Relaxed structures from a DFT study of these cases:
- Si on Ga's site near the interface of amorphous HfO2 on amorphous InGa3Zn2O8
- Si on Ga's site with added H near the interface of amorphous HfO2 on amorphous InGa3Zn2O8

They can include metastable forms and reference structures, such as a clean host or a free molecule. Learned potentials proposed many of the starting structures, and made any amorphous part.

A periodic cell (Ga29Hf40In10O160SiZn20, net moment 1 μB), relaxed in r2SCAN:
260
Lattice="11 0 0 0 11 0 0 0 25.96" pbc="T T T"
O 6.295 8.363 -0.002
Ga 0.859 4.827 0.199
O 0.629 1.316 0.366
Ga 1.814 9.337 0.546
O 4.515 5.718 0.717
O 4.277 10.969 0.651
O 0.55 8.019 0.798
O 3.454 8.437 0.902
Zn 4.767 1.87 0.98
O 10.267 5.814 0.95
In 9.729 2.42 1.085
O 7.688 9.943 1.318
Zn 7.279 0.835 1.712
O 1.831 5.49 1.68
O 7.18 5.85 1.704
Zn 7.083 7.953 1.79
In 9.783 9.797 1.828
O 1.034 10.344 1.927
Ga 1.401 1.276 2.12
O 6.222 2.6 2.123
Zn 5.717 4.554 2.084
Ga 4.502 9.754 2.085
O 3.157 2.009 2.167
Ga 0.507 6.762 2.268
O 9.046 7.773 2.329
O 0.589 3.02 2.369
O 9.338 0.841 2.462
O 8.892 3.705 2.546
Ga 8.899 5.592 2.52
In 3.466 6.749 2.458
Zn 2.637 3.821 2.696
O 5.232 8.058 2.852
O 5.767 0.037 2.98
O 1.708 7.843 3.156
O 4.243 4.886 3.37
O 3.344 10.142 3.47
Zn 7.558 2.825 3.615
O 10.594 5.781 3.56
Zn 4.047 0.989 3.693
Ga 1.505 9.65 3.734
Ga 0.172 4.053 3.88
O 10.32 9.621 3.99
O 1.185 0.741 4.053
O 8.176 6.048 4.272
In 10.095 0.78 4.494
In 9.075 7.936 4.504
Ga 6.75 10.629 4.462
O 1.907 4.231 4.566
Ga 5.448 7.865 4.707
O 7.107 8.863 4.69
O 8.023 0.963 4.922
O 3.459 6.875 4.877
O 10.248 2.941 5.02
O 6.596 3.539 5.075
Ga 3.47 5.027 5.164
O 3.698 1.945 5.262
Ga 7.206 5.173 5.511
O 1.636 9.321 5.606
O 5.886 6.413 5.712
O 5.897 0.202 5.995
In 1.911 1.241 6.02
Ga 2.747 7.998 6.128
Zn 5.07 2.884 6.153
O 4.567 8.666 6.347
O 10.818 0.321 6.546
O 9.73 7.905 6.504
Zn 0.026 9.32 6.688
Ga 7.481 1.089 6.754
Ga 10.466 3.382 6.784
O 4.081 4.507 6.853
Ga 4.745 10.353 7.111
O 7.946 5.163 7.228
O 10.585 5.158 7.175
O 1.064 2.639 7.347
O 3.063 0.046 7.426
Zn 5.656 7.214 7.408
O 6.322 2.305 7.558
O 9.107 2.311 7.573
Ga 9.161 6.538 7.595
O 2.012 7.407 7.715
O 8.328 10.756 7.824
Ga 9.963 0.635 8.214
Zn 0.961 5.79 8.257
O 7.401 7.595 8.265
In 7.696 3.614 8.625
O 5.776 10.339 8.635
O 0.418 9.887 8.683
Ga 4.225 4.667 8.777
Ga 7.472 9.383 8.835
O 4.553 6.64 8.896
Ga 2.226 10.401 8.933
Zn 5.514 1.484 9.134
Zn 1.762 2.705 9.071
O 3.781 2.878 9.18
O 10.108 6.631 9.29
Ga 2.841 7.395 9.434
O 6.039 4.602 9.643
O 2.359 5.479 9.626
O 3.447 9.184 9.615
O 2.003 0.849 10.029
O 9.934 0.998 10.066
O 7.22 2.081 10.054
Ga 10.783 8.829 10.095
O 8.985 9.248 10.137
In 6.373 6.639 10.18
O 8.912 4.312 10.358
O 6.486 8.806 10.511
Si 9.517 5.832 10.628
O 1.301 7.852 10.585
O 0.936 3.296 10.713
Ga 4.909 9.867 10.654
O 4.965 0.699 10.789
Ga 8.323 0.956 11.004
Zn 0.536 0.58 11.203
In 3.463 2.001 11.198
O 8.284 6.728 11.164
Ga 1.793 4.844 11.427
Zn 7.092 3.458 11.49
O 10.765 5.539 11.642
O 3.484 4.025 11.722
Ga 7.994 8.842 11.702
O 5.106 6.702 11.848
O 0.157 9.704 11.862
In 10.214 3.178 12.049
O 7.758 10.698 12.218
O 4.546 9.42 12.391
O 8.321 2.16 12.468
Ga 4.707 5.09 12.496
Ga 1.155 8.103 12.488
O 2.038 6.358 12.766
O 2.842 1.024 12.928
O 0.008 1.36 12.903
O 6.178 4.111 12.964
Zn 5.682 8.076 13.193
O 1.216 3.865 13.255
O 7.596 8.185 13.326
O 10.603 7.571 13.471
Zn 10.381 10.43 13.482
Zn 3.472 10.276 13.63
O 9.668 4.263 13.791
Hf 0.161 5.641 13.854
O 2.157 8.655 14.031
Hf 7.424 0.834 14.096
Hf 1.639 2.122 14.057
O 4.249 5.28 14.335
Zn 8.924 7.559 14.563
O 5.754 2.041 14.71
Hf 3.164 6.959 14.704
O 8.902 10.684 14.742
Hf 5.648 4.027 15.049
O 4.911 7.964 14.969
O 0.455 10.685 15.096
O 8.52 2.154 15.309
O 1.601 5.731 15.317
O 6.124 10.631 15.266
O 3.112 2.584 15.463
O 3.276 10.645 15.52
O 7.25 5.07 15.579
O 10.017 5.999 15.609
O 0.528 2.115 15.74
Hf 9.07 4.135 15.785
Hf 9.97 0.847 16.099
Hf 4.615 1.011 16.115
O 7.931 7.927 16.155
Hf 1.575 9.455 16.159
Hf 6.141 8.882 16.445
O 2.704 7.667 16.599
O 10.988 8.119 16.73
O 5.368 3.934 17.035
O 10.932 4.103 16.989
Hf 0.662 6.211 17.071
Hf 1.843 2.998 17.15
O 10.057 10.394 17.515
O 5.95 1.202 17.616
O 5.458 7.189 17.55
O 8.41 4.274 17.695
Hf 6.816 5.628 17.807
Hf 9.118 8.501 17.756
O 9.531 1.841 17.869
O 3.487 1.857 17.863
O 4.907 9.719 17.922
O 7.455 9.684 17.935
O 2.127 10.104 17.897
O 2.157 4.842 17.987
Hf 3.667 8.077 18.447
O 1.044 1.805 18.567
O 8.213 6.841 18.671
Hf 5.267 2.835 18.811
Hf 10.046 3.65 18.872
O 10.728 5.756 18.877
O 1.64 7.515 18.982
Hf 6.396 10.938 19.239
Hf 10.051 0.429 19.261
Hf 2.654 0.503 19.32
O 6.046 4.767 19.415
O 10.118 8.426 19.55
O 3.82 6.449 19.675
O 6.909 2.089 19.796
Hf 1.767 5.626 19.92
O 4.61 0.933 19.985
O 3.238 9.418 20.094
O 8.351 10.809 20.133
O 8.829 4.518 20.228
O 0.755 10.785 20.169
O 0.709 3.908 20.305
O 4.16 3.435 20.424
Hf 9.447 6.486 20.435
O 9.832 2.098 20.459
Hf 0.949 8.769 20.52
O 6.129 9.741 20.945
O 2.341 1.608 21.133
Hf 4.73 5.31 21.183
Hf 7.626 3.238 21.287
O 0.398 6.776 21.255
O 8.044 7.673 21.306
Hf 0.537 2.306 21.531
O 2.643 5.573 21.741
Hf 8.1 9.614 21.815
Hf 4.353 9.032 21.868
O 10.266 9.464 21.929
Hf 4.194 2.003 22.002
O 6.634 4.882 21.968
O 5.287 7.167 22.009
O 2.269 8.421 22.149
O 9.132 5.689 22.44
O 6.218 2.125 22.49
O 4.203 10.953 22.511
O 8.695 2.805 22.949
O 4.236 3.964 22.896
Hf 7.236 6.654 22.936
O 0.461 3.482 23.123
Hf 1.619 6.74 23.079
O 0.415 0.928 23.221
O 7.218 8.678 23.496
O 8.667 10.747 23.49
Hf 10.661 10.139 23.744
Hf 9.631 4.389 23.891
O 3.157 1.704 24.011
O 0.303 8.18 23.951
O 4.278 8.911 24.009
Hf 7.096 2.176 24.398
O 3.102 6.349 24.393
O 0.308 5.774 24.517
O 5.796 5.945 24.453
Hf 3.911 10.849 24.551
O 6.059 0.286 24.669
Hf 1.256 2.173 24.656
O 8.494 6.503 24.71
Hf 4.136 4.465 24.79
O 1.91 10.266 24.937
O 8.013 3.898 25.075
Hf 7.492 9.946 25.154
O 5.411 2.977 25.385
Hf 10.184 7.342 25.398
Hf 4.637 7.439 25.352
O 10.663 3.48 25.521
O 2.322 3.811 25.468
O 9.598 9.393 25.506
Zn 7.187 5.463 25.81
O 8.199 1.245 25.872

A periodic cell (Ga29Hf40In10O160SiZn20, charge +1), relaxed in r2SCAN:
260
Lattice="11 0 0 0 11 0 0 0 25.96" pbc="T T T"
O 6.29 8.373 0.003
Ga 0.861 4.826 0.205
O 0.626 1.319 0.352
Ga 1.818 9.328 0.523
O 4.298 10.981 0.644
O 4.52 5.727 0.729
O 0.556 8.012 0.805
O 3.458 8.44 0.906
Zn 4.774 1.882 0.974
O 10.273 5.805 0.961
In 9.727 2.423 1.085
O 7.687 9.938 1.321
Zn 7.28 0.833 1.715
O 1.839 5.492 1.687
O 7.181 5.839 1.714
Zn 7.097 7.942 1.772
In 9.785 9.787 1.799
O 1.031 10.344 1.889
Ga 1.403 1.282 2.096
O 6.212 2.606 2.144
Zn 5.702 4.562 2.089
Ga 4.518 9.757 2.065
O 3.161 2.017 2.166
O 0.59 3.026 2.345
Ga 0.508 6.75 2.275
O 9.051 7.75 2.32
O 9.336 0.828 2.451
Ga 8.903 5.586 2.521
In 3.47 6.758 2.465
O 8.9 3.697 2.571
Zn 2.643 3.831 2.69
O 5.244 8.06 2.857
O 5.779 0.035 2.991
O 1.702 7.834 3.174
O 4.235 4.905 3.39
O 3.337 10.15 3.418
Zn 7.546 2.837 3.628
O 10.601 5.764 3.577
Zn 4.04 0.989 3.676
Ga 1.501 9.652 3.672
Ga 0.18 4.026 3.874
O 10.34 9.582 3.941
O 1.162 0.735 4.006
O 8.185 6.052 4.283
In 10.088 0.723 4.471
In 9.123 7.918 4.498
Ga 6.775 10.633 4.461
O 1.912 4.195 4.564
Ga 5.524 7.871 4.687
O 7.169 8.869 4.683
O 8.038 0.97 4.921
O 3.424 6.882 4.92
O 10.279 2.885 5.011
O 6.585 3.543 5.097
Ga 3.43 5.048 5.18
O 3.681 1.781 5.336
Ga 7.215 5.177 5.523
O 1.714 9.481 5.564
O 5.875 6.399 5.699
O 5.952 0.202 6.005
In 1.896 0.947 6.003
Zn 5.039 2.834 6.132
Ga 2.784 8.095 6.108
O 4.613 8.724 6.261
O 10.734 0.144 6.495
O 9.869 7.768 6.483
Ga 7.522 1.091 6.768
Ga 10.55 3.195 6.775
O 4.055 4.454 6.837
Zn 0.186 9.165 6.79
Ga 4.776 10.376 7.097
O 8.11 5.123 7.175
O 10.86 4.917 7.289
O 1.004 2.26 7.435
Zn 5.594 7.261 7.36
O 3.1 0.005 7.518
O 6.325 2.299 7.548
Ga 9.53 6.276 7.461
O 9.104 2.25 7.56
O 1.946 7.8 7.702
O 8.309 10.745 7.874
Ga 10.002 0.565 8.201
O 7.231 7.647 8.284
In 7.683 3.61 8.594
Ga 4.237 4.689 8.737
O 5.729 10.366 8.655
O 4.457 6.663 8.801
Ga 7.42 9.388 8.845
O 0.418 10.009 8.757
Zn 1.921 2.578 9.034
Zn 0.676 5.081 9.004
Ga 2.269 10.374 9.018
Zn 5.542 1.45 9.138
O 3.841 2.89 9.233
O 10.059 6.385 9.287
Ga 2.717 7.394 9.35
O 6.036 4.664 9.525
O 2.425 5.526 9.724
O 3.396 9.151 9.793
O 7.225 2.086 10.045
O 2.081 0.865 10.112
O 9.933 0.995 10.054
In 6.296 6.71 10.088
O 8.981 9.191 10.141
Ga 10.778 8.947 10.165
O 0.83 3.571 10.424
O 8.796 4.274 10.429
O 6.478 8.864 10.549
O 1.173 7.815 10.575
Si 9.384 5.809 10.678
Ga 4.893 9.857 10.734
O 5.05 0.687 10.845
Ga 8.333 0.968 11.011
O 8.174 6.748 11.137
Zn 0.535 0.6 11.173
In 3.577 1.964 11.297
Zn 7.111 3.462 11.486
Ga 1.886 4.81 11.522
O 10.605 5.534 11.716
Ga 7.982 8.827 11.719
O 3.54 3.972 11.785
O 5.087 6.724 11.811
O 0.192 9.744 11.9
In 10.176 3.236 12.039
O 7.835 10.688 12.231
O 8.299 2.163 12.48
Ga 4.748 5.118 12.5
Ga 1.133 8.085 12.489
O 4.606 9.449 12.482
O 10.951 1.404 12.812
O 2.016 6.334 12.762
O 6.226 4.157 12.947
O 2.803 0.982 12.954
O 1.186 3.808 13.131
Zn 5.698 8.044 13.219
O 7.608 8.172 13.351
O 10.6 7.568 13.491
Zn 10.375 10.478 13.486
Zn 3.469 10.252 13.685
O 9.681 4.229 13.848
Hf 0.141 5.635 13.866
O 2.142 8.64 14.028
Hf 7.413 0.834 14.108
Hf 1.544 2.046 14.069
O 4.284 5.297 14.336
Zn 8.908 7.519 14.599
O 5.715 2.062 14.675
Hf 3.162 6.964 14.733
O 8.935 10.703 14.756
Hf 5.718 4.058 15.035
O 4.907 7.965 14.988
O 0.575 10.884 15.038
O 8.449 2.155 15.337
O 1.601 5.701 15.321
O 6.13 10.652 15.273
O 2.997 2.519 15.458
O 7.306 5.089 15.588
O 10.023 6.002 15.622
O 3.311 10.607 15.569
O 0.364 2.297 15.694
Hf 9.116 4.108 15.836
Hf 9.953 0.897 16.109
Hf 4.597 1.046 16.11
O 7.912 7.923 16.183
Hf 1.541 9.504 16.169
Hf 6.137 8.908 16.462
O 2.67 7.694 16.597
O 10.978 8.146 16.695
O 5.364 3.943 16.997
Hf 1.81 3.039 17.141
O 10.936 4.164 17.062
Hf 0.676 6.245 17.088
O 10.141 10.418 17.483
O 5.931 1.224 17.606
O 5.445 7.211 17.553
O 8.407 4.297 17.725
Hf 6.833 5.671 17.8
Hf 9.123 8.532 17.755
O 3.478 1.905 17.862
O 9.502 1.867 17.871
O 7.489 9.747 17.909
O 2.135 10.107 17.901
O 2.174 4.87 17.992
O 4.932 9.729 17.965
O 1.027 1.796 18.513
Hf 3.658 8.104 18.453
O 8.22 6.878 18.678
Hf 5.262 2.868 18.795
Hf 10.036 3.678 18.908
O 10.731 5.796 18.9
O 1.631 7.535 18.976
Hf 10.054 0.443 19.25
Hf 6.395 10.969 19.24
Hf 2.657 0.53 19.313
O 6.036 4.803 19.391
O 10.121 8.473 19.544
O 3.812 6.489 19.689
O 6.904 2.117 19.786
Hf 1.764 5.647 19.928
O 4.609 0.956 19.979
O 3.225 9.442 20.099
O 8.355 10.832 20.134
O 0.757 10.818 20.169
O 0.718 3.915 20.297
O 8.829 4.549 20.259
O 4.173 3.459 20.424
Hf 9.45 6.52 20.449
O 9.841 2.11 20.453
Hf 0.956 8.798 20.527
O 6.133 9.768 20.945
O 2.344 1.636 21.114
Hf 4.729 5.335 21.181
Hf 7.611 3.256 21.291
O 0.4 6.805 21.261
O 8.041 7.7 21.311
Hf 0.538 2.311 21.534
O 2.641 5.588 21.746
Hf 8.101 9.639 21.817
Hf 4.355 9.05 21.867
O 10.274 9.481 21.932
Hf 4.195 2.023 21.996
O 6.631 4.904 21.964
O 5.29 7.188 22.016
O 2.272 8.439 22.156
O 6.216 2.142 22.491
O 9.134 5.724 22.46
O 4.203 10.971 22.506
O 8.694 2.819 22.942
O 4.236 3.98 22.895
Hf 7.236 6.674 22.943
O 0.461 3.494 23.12
Hf 1.619 6.757 23.084
O 0.425 0.938 23.215
O 7.219 8.697 23.5
O 8.675 10.761 23.499
Hf 10.669 10.15 23.747
Hf 9.634 4.397 23.888
O 3.159 1.721 24.008
O 0.303 8.19 23.96
O 4.285 8.925 24.009
Hf 7.099 2.186 24.397
O 3.1 6.358 24.4
O 0.309 5.781 24.524
O 5.795 5.952 24.456
Hf 3.918 10.865 24.544
O 6.067 0.298 24.662
Hf 1.258 2.187 24.651
O 8.483 6.525 24.732
Hf 4.136 4.473 24.787
O 1.919 10.271 24.927
O 8.018 3.907 25.075
Hf 7.492 9.954 25.154
Hf 4.636 7.447 25.347
O 5.416 2.989 25.39
Hf 10.185 7.342 25.404
O 10.66 3.485 25.519
O 2.324 3.817 25.474
O 9.603 9.401 25.514
Zn 7.183 5.463 25.814
O 8.192 1.258 25.885

A periodic cell (Ga29Hf40In10O160SiZn20, charge +1), relaxed in r2SCAN:
260
Lattice="11 0 0 0 11 0 0 0 25.96" pbc="T T T"
O 6.316 8.375 0.025
Ga 0.889 4.831 0.199
O 0.634 1.291 0.335
Ga 1.849 9.314 0.527
O 4.292 10.942 0.649
O 4.546 5.717 0.72
O 0.611 7.98 0.802
O 3.48 8.415 0.909
Zn 4.793 1.843 0.964
O 10.3 5.798 0.955
In 9.75 2.405 1.064
O 7.721 9.925 1.355
Zn 7.301 0.819 1.708
O 1.865 5.475 1.687
O 7.219 5.828 1.715
Zn 7.125 7.927 1.786
In 9.812 9.794 1.822
O 1.059 10.325 1.9
Ga 1.418 1.256 2.086
O 3.18 1.971 2.145
O 6.263 2.562 2.106
Zn 5.766 4.517 2.059
Ga 4.537 9.715 2.07
O 0.624 2.997 2.35
Ga 0.543 6.741 2.28
O 9.093 7.743 2.317
In 3.504 6.718 2.443
O 9.369 0.838 2.462
O 8.948 3.684 2.546
Ga 8.943 5.567 2.519
Zn 2.656 3.79 2.642
O 5.279 8.022 2.838
O 5.788 0.009 2.964
O 1.733 7.817 3.186
O 4.288 4.814 3.322
O 3.375 10.086 3.456
Zn 7.612 2.797 3.577
O 10.636 5.746 3.564
Zn 4.044 0.939 3.656
Ga 1.52 9.642 3.699
Ga 0.216 4.017 3.877
O 1.226 0.707 4.027
O 10.349 9.603 3.962
O 8.219 6.016 4.279
Ga 6.798 10.588 4.413
In 10.139 0.75 4.479
O 1.965 4.167 4.54
In 9.128 7.907 4.477
Ga 5.527 7.799 4.674
O 7.162 8.829 4.667
O 3.544 6.802 4.802
O 8.073 0.9 4.93
O 10.332 2.871 5.019
O 6.626 3.498 5.008
Ga 3.539 4.949 5.094
O 3.738 1.804 5.285
Ga 7.254 5.105 5.508
O 1.66 9.326 5.573
O 5.965 6.382 5.725
O 5.922 0.165 5.935
In 1.934 1.141 6.02
Ga 2.78 7.973 5.966
Zn 5.173 2.731 6.075
O 4.601 8.613 6.272
O 10.864 0.27 6.518
O 9.775 7.868 6.469
Ga 7.499 0.98 6.742
O 4.208 4.387 6.729
Zn 0.084 9.265 6.726
Ga 10.628 3.334 6.77
O 10.741 5.141 6.901
Ga 4.734 10.31 6.999
O 8.027 5.052 7.2
O 1.196 2.569 7.374
Ga 9.269 6.386 7.428
Zn 5.748 7.239 7.392
O 3.069 10.934 7.437
O 6.431 2.254 7.535
O 9.305 2.306 7.647
O 2.074 7.395 7.559
O 8.389 10.719 7.811
Ga 10.039 0.626 8.2
Zn 0.895 5.847 8.189
O 7.417 7.625 8.311
O 5.741 10.27 8.524
Ga 4.578 4.527 8.561
In 7.882 3.488 8.721
O 0.431 9.965 8.72
O 4.617 6.481 8.802
Ga 7.39 9.418 8.869
Ga 2.252 10.433 9.006
Zn 5.586 1.292 9.088
Zn 1.98 2.71 9.094
O 10.061 6.334 9.093
O 3.97 2.879 9.163
Ga 3.007 7.305 9.177
O 6.208 4.583 9.448
O 1.989 5.891 9.746
O 3.246 9.042 9.781
O 2.189 0.922 10.026
O 7.271 1.791 9.984
O 10.075 0.776 10.148
In 6.651 6.525 10.134
O 8.685 9.686 10.324
Ga 10.562 9.732 10.371
O 6.327 8.725 10.53
O 0.83 3.311 10.595
O 8.582 4.134 10.605
O 4.888 0.53 10.727
Si 9.995 6.682 10.67
O 0.029 7.96 10.819
Ga 4.763 9.725 10.822
Ga 8.293 0.729 11.049
O 8.485 7.091 11.096
Zn 0.84 1.205 11.286
In 3.919 2.212 11.352
O 3.344 4.256 11.412
Ga 1.626 4.934 11.365
Zn 7.088 3.287 11.51
O 10.727 5.568 11.618
Ga 7.75 8.867 11.829
In 10.016 3.339 11.907
O 5.508 6.463 11.867
O 0.443 10.08 12.018
O 7.425 10.682 12.349
Ga 4.674 4.982 12.396
O 8.312 1.995 12.507
O 5.504 3.314 12.527
O 4.336 9.255 12.521
Ga 0.934 8.299 12.617
O 1.916 6.647 12.722
O 2.868 1.263 12.915
O 0.028 1.663 12.959
O 1.254 4.085 13.171
Zn 5.584 7.889 13.246
O 10.455 7.652 13.543
O 7.469 8.147 13.451
Zn 10.435 10.823 13.501
Zn 3.322 10.403 13.615
O 9.612 4.313 13.712
Hf 0.068 5.711 13.839
Hf 7.347 0.867 14.122
Hf 1.698 2.4 14.069
O 4.173 5.318 14.153
O 2.027 8.761 14.162
Hf 3.048 7.002 14.642
Zn 8.893 7.691 14.657
O 8.88 10.775 14.712
O 5.632 1.918 14.953
O 4.845 7.878 15.025
O 6.917 4.757 15.085
Hf 5.131 3.839 15.232
O 0.311 10.676 15.203
O 8.493 2.191 15.329
O 1.529 5.783 15.267
O 6.15 10.492 15.279
O 3.066 3.088 15.477
O 3.06 10.865 15.467
Hf 8.72 4.218 15.562
O 9.943 5.956 15.602
O 0.62 2.114 15.744
Hf 9.946 0.944 16.123
Hf 1.489 9.475 16.183
Hf 4.723 0.587 16.333
O 7.926 7.801 16.288
Hf 6.138 8.755 16.416
O 2.612 7.672 16.599
O 10.89 8.133 16.783
O 10.97 4.107 17.038
Hf 0.582 6.2 17.039
Hf 1.826 3.054 17.201
O 5.317 4.09 17.176
O 8.306 4.447 17.537
O 4.738 9.817 17.54
O 9.936 10.465 17.565
O 6.052 1.225 17.738
O 5.408 7.251 17.666
O 3.513 1.842 17.841
O 9.507 1.926 17.896
Hf 9.075 8.556 17.864
O 2.126 10.081 17.94
O 2.146 4.928 17.987
Hf 6.75 5.713 18.019
O 7.333 9.655 18.025
Hf 3.581 8.14 18.431
O 1.043 1.746 18.59
Hf 9.973 3.739 18.807
O 8.136 6.925 18.825
Hf 5.262 2.835 18.857
O 10.677 5.841 18.87
O 1.622 7.592 19.051
Hf 2.678 0.51 19.337
Hf 10.142 0.534 19.27
Hf 6.548 0.052 19.373
O 6.033 4.796 19.556
O 10.09 8.461 19.623
O 3.785 6.486 19.703
O 6.949 2.159 19.87
Hf 1.76 5.69 19.913
O 4.661 0.964 20.007
O 8.737 4.58 20.147
O 3.398 9.471 20.061
O 0.683 3.955 20.229
O 0.795 10.797 20.213
O 8.45 10.866 20.197
O 4.154 3.446 20.449
O 9.833 2.181 20.481
Hf 9.445 6.497 20.474
Hf 0.9 8.798 20.585
O 6.213 9.797 21.011
O 2.361 1.644 21.133
Hf 4.698 5.334 21.229
O 0.386 6.79 21.301
Hf 7.663 3.308 21.354
O 8.102 7.7 21.4
Hf 0.564 2.389 21.508
O 2.619 5.561 21.752
Hf 4.405 9.053 21.859
Hf 8.167 9.641 21.88
Hf 4.21 2.022 22.025
O 6.612 4.898 22.046
O 5.319 7.189 22.025
O 10.319 9.481 21.995
O 2.312 8.43 22.121
O 9.112 5.604 22.418
O 6.233 2.152 22.524
O 4.221 10.967 22.515
O 4.229 3.98 22.921
O 8.706 2.807 23.01
Hf 7.251 6.659 22.96
O 0.48 3.52 23.122
Hf 1.647 6.758 23.089
O 0.445 0.958 23.209
O 8.721 10.765 23.547
O 7.262 8.695 23.551
Hf 10.728 10.173 23.802
Hf 9.641 4.403 23.936
O 3.181 1.711 24.027
O 0.346 8.195 23.983
O 4.305 8.918 24.011
Hf 7.116 2.176 24.42
O 3.132 6.356 24.4
O 0.336 5.783 24.524
O 5.829 5.957 24.479
Hf 3.936 10.853 24.548
Hf 1.274 2.188 24.64
O 6.079 0.291 24.686
O 8.551 6.458 24.701
Hf 4.154 4.473 24.817
O 1.924 10.257 24.926
O 8.056 3.869 25.158
Hf 7.525 9.964 25.185
Hf 4.67 7.451 25.347
O 5.431 2.984 25.405
Hf 10.22 7.345 25.415
O 10.703 3.477 25.525
O 2.349 3.811 25.488
O 9.643 9.394 25.551
Zn 7.215 5.455 25.817
O 8.223 1.209 25.885
